Relaxed structures from a DFT study of interstitial Cu in In4AsP3 (P-43m)

They can include metastable forms and reference structures, such as a clean host or a free molecule. Learned potentials proposed many of the starting structures, and made any amorphous part.

A periodic cell (As6CuIn24P18, net moment 1 μB), relaxed in DD-RSH-CAM:
49
Lattice="-5.9341 -5.9341 5.9341 -5.9341 5.9341 5.9341 -5.9341 0 -11.8683" pbc="T T T"
P -8.892 0.004 -8.907
In -7.442 1.511 -7.447
As -5.899 0.008 -5.973
P -8.891 -2.972 -5.915
P -8.912 2.95 -5.944
In -10.436 -4.41 -4.43
In -7.431 -1.426 -4.434
In -10.38 1.509 -4.428
P -11.887 -2.942 -2.964
P -8.911 0.022 -2.959
P -2.952 0.004 -2.967
P -5.922 2.95 -2.956
P -11.882 2.965 -2.976
In -10.33 4.41 -1.551
In -10.334 -1.537 -1.52
In -4.419 -1.485 -1.503
In -13.383 1.497 -1.545
In -7.451 1.524 -1.496
In -7.424 -4.425 -1.435
P -8.893 -2.963 0.021
As -11.859 -0.008 -0.004
As -5.947 0.003 -0.004
P -8.894 2.987 0.006
In -10.352 -4.435 1.512
In -13.366 -1.569 1.499
In -7.427 -1.499 1.524
In -1.523 -1.51 1.502
In -10.311 1.507 1.508
In -4.432 1.483 1.51
Cu -13.394 1.589 1.532
In -7.431 4.421 1.527
P -14.795 0.049 2.924
P -11.879 2.96 2.949
P -5.93 -2.966 2.969
P -8.902 -0.02 2.981
P -5.939 2.941 2.968
In -7.431 -4.431 4.428
In -10.343 -1.533 4.434
In -4.427 -1.487 4.412
In -7.456 1.501 4.432
In -4.435 4.404 4.413
P -8.901 -2.995 5.944
As -11.842 -0.028 5.948
As -5.944 -0.002 5.934
P -8.91 2.971 5.93
As -5.935 5.908 5.92
In -7.46 -1.503 7.429
In -10.36 1.515 7.444
P -8.92 -0.017 8.895

A periodic cell (As6CuIn24P18, charge -1), relaxed in DD-RSH-CAM:
49
Lattice="-5.9341 -5.9341 5.9341 -5.9341 5.9341 5.9341 -5.9341 0 -11.8683" pbc="T T T"
In -7.466 1.392 -7.447
As -5.89 -0.051 -5.964
P -8.912 -3.018 -5.909
P -8.885 2.772 -5.895
In -7.457 -1.509 -4.451
In -10.663 -4.385 -4.381
In -10.372 1.382 -4.416
P -5.926 -2.944 -2.978
P -2.965 -0.046 -3.027
P -11.801 3.011 -3.043
P -11.987 -2.881 -2.874
P -8.874 -0.029 -2.92
P -5.875 2.922 -2.927
In -13.335 1.515 -1.698
In -7.465 -4.402 -1.548
In -10.355 -1.498 -1.466
In -4.409 -1.494 -1.514
In -7.413 1.49 -1.467
In -10.284 4.422 -1.539
In -15.728 -0.972 -0.987
P -8.899 -2.973 0.013
As -11.864 0.025 0.021
As -5.903 -0.007 0.036
As -0.175 0.016 -0.042
P -8.845 2.987 0.012
Cu -14.358 0.603 0.582
In -10.352 -4.459 1.49
In -13.351 -1.684 1.499
In -7.449 -1.498 1.52
In -1.573 -1.535 1.473
In -10.327 1.535 1.507
In -4.52 1.581 1.613
In -7.328 4.33 1.597
P -14.844 0.044 2.902
P -3.01 -0.04 2.939
P -5.955 -2.99 2.951
P -8.874 0.033 2.981
P -5.724 3.17 3.182
In -7.331 1.584 4.342
In -7.546 -4.406 4.368
In -4.424 -1.552 4.423
In -10.35 -1.467 4.435
P -8.976 -2.997 5.928
As -11.949 -0.022 5.897
As -5.953 -0.04 5.894
P -8.899 2.931 5.869
In -10.433 1.528 7.328
In -7.499 -1.513 7.365
P -8.906 0.073 8.707

A periodic cell (As6CuIn24P18, charge -3), relaxed in DD-RSH-CAM:
49
Lattice="-5.9341 -5.9341 5.9341 -5.9341 5.9341 5.9341 -5.9341 0 -11.8683" pbc="T T T"
In -7.403 -1.476 -10.321
In -7.456 1.446 -7.43
In -10.371 4.401 -7.409
P -8.992 -3.019 -6.045
As -11.828 -0.053 -5.956
As -5.877 -0.013 -5.962
P -8.916 2.907 -5.934
In -7.537 -1.463 -4.542
In -10.45 -4.51 -4.36
In -10.353 1.451 -4.402
P -11.942 -3.009 -2.995
P -14.839 -0.063 -2.957
P -11.859 2.931 -2.972
P -5.926 2.92 -2.971
P -8.908 -0.025 -2.931
P -3.057 -0.041 -2.886
In -13.278 1.386 -1.567
In -10.297 4.402 -1.607
In -4.471 -1.937 -1.543
In -10.479 -1.537 -1.519
In -7.423 1.498 -1.46
In -6.828 -3.686 -1.257
As -5.845 -0.045 -0.068
P -8.926 -2.913 -0.022
P -8.871 3.008 -0.019
As -11.667 0.076 0.125
Cu -13.879 0.925 0.975
In -10.294 -4.422 1.51
In -13.349 -1.586 1.492
In -7.527 -1.374 1.452
In -4.506 1.534 1.491
In -7.48 4.505 1.51
In -10.085 2.215 2.098
P -12.601 2.285 2.186
P -6.012 -2.957 2.831
P -3.009 0.007 2.945
P -8.943 0.043 3.01
P -5.972 2.996 2.986
P -14.731 0.058 3.064
In -7.501 -4.391 4.333
In -4.494 -1.591 4.307
In -10.384 -1.512 4.421
In -7.447 1.499 4.476
As -5.985 -5.908 5.88
P -8.917 -2.984 5.93
As -11.892 0.035 5.894
P -8.793 2.926 6.088
In -7.463 -1.52 7.401
In -10.347 1.453 7.438

A periodic cell (As6CuIn24P18, charge -2, net moment 1 μB), relaxed in DD-RSH-CAM:
49
Lattice="-5.9341 -5.9341 5.9341 -5.9341 5.9341 5.9341 -5.9341 0 -11.8683" pbc="T T T"
In -7.421 -1.486 -10.325
In -7.469 1.467 -7.421
P -8.966 -2.974 -6
As -11.839 -0.022 -5.94
As -5.906 0.013 -5.916
P -8.916 2.945 -5.923
In -7.558 -1.414 -4.467
In -10.482 -4.423 -4.398
In -10.373 1.499 -4.398
P -11.95 -2.968 -2.961
P -8.949 0.025 -2.909
P -2.928 0.054 -2.949
P -11.895 2.933 -2.942
P -5.941 2.933 -2.944
In -4.354 -1.844 -1.802
In -10.482 -1.496 -1.497
In -13.31 1.387 -1.524
In -10.385 4.346 -1.49
In -7.496 -4.417 -1.438
In -7.416 1.474 -1.445
As -5.793 -0.135 -0.175
P -8.943 -2.913 -0.013
P -8.825 3.017 0.003
As -11.658 0.12 0.165
Cu -13.822 1.059 1.094
In -7.424 -1.424 1.409
In -10.309 -4.394 1.536
In -13.304 -1.565 1.463
In -4.506 1.461 1.453
In -7.401 4.509 1.513
In -10.036 2.085 2.065
P -12.52 2.405 2.357
P -5.96 -2.93 2.874
P -2.99 0.015 2.948
P -14.889 -0.059 2.991
P -8.858 -0.017 2.979
P -5.934 2.963 2.962
In -4.467 -1.534 4.344
In -7.438 -4.36 4.385
In -10.331 -1.529 4.391
In -4.434 4.407 4.43
In -7.442 1.517 4.465
As -5.962 -5.925 5.901
P -8.919 -2.989 5.948
As -11.802 0.029 5.904
P -8.829 2.996 6.003
In -7.474 -1.497 7.411
In -10.316 1.547 7.428
P -8.92 -0.022 8.897

A periodic cell (As6CuIn24P18, net moment 1 μB), relaxed in DD-RSH-CAM:
49
Lattice="-5.9341 -5.9341 5.9341 -5.9341 5.9341 5.9341 -5.9341 0 -11.8683" pbc="T T T"
In -7.452 1.523 -7.435
As -5.917 0.017 -5.954
P -8.916 -2.949 -5.92
P -8.92 2.965 -5.932
In -10.444 -4.401 -4.42
In -7.448 -1.418 -4.419
In -10.384 1.522 -4.416
P -5.945 -2.951 -2.96
P -11.9 -2.936 -2.958
P -2.962 0.021 -2.958
P -11.895 2.97 -2.964
P -8.923 0.033 -2.944
P -5.936 2.967 -2.948
In -10.351 -1.529 -1.512
In -4.42 -1.462 -1.483
In -13.396 1.507 -1.533
In -7.46 1.538 -1.487
In -10.361 4.399 -1.515
In -7.441 -4.415 -1.427
P -8.908 -2.951 0.027
As -11.869 0.001 0.004
As -5.957 0.018 0.009
P -8.906 2.989 0.026
In -10.368 -4.42 1.52
In -13.382 -1.545 1.514
In -7.439 -1.487 1.528
In -1.53 -1.496 1.513
In -10.331 1.517 1.523
In -4.441 1.503 1.516
In -7.443 4.436 1.538
Cu -13.459 1.617 1.583
P -5.94 -2.952 2.972
P -14.833 0.036 2.96
P -8.91 -0.007 2.989
P -2.969 0.021 2.966
P -5.949 2.957 2.98
In -7.438 -4.417 4.435
In -10.353 -1.516 4.442
In -4.45 -1.462 4.411
In -7.465 1.515 4.441
In -4.446 4.418 4.427
P -8.907 -2.979 5.948
As -5.954 0.016 5.942
P -8.919 2.985 5.945
As -5.946 5.922 5.931
As -11.858 -0.017 5.953
In -7.468 -1.489 7.434
In -10.371 1.522 7.451
P -8.931 -0.008 8.905
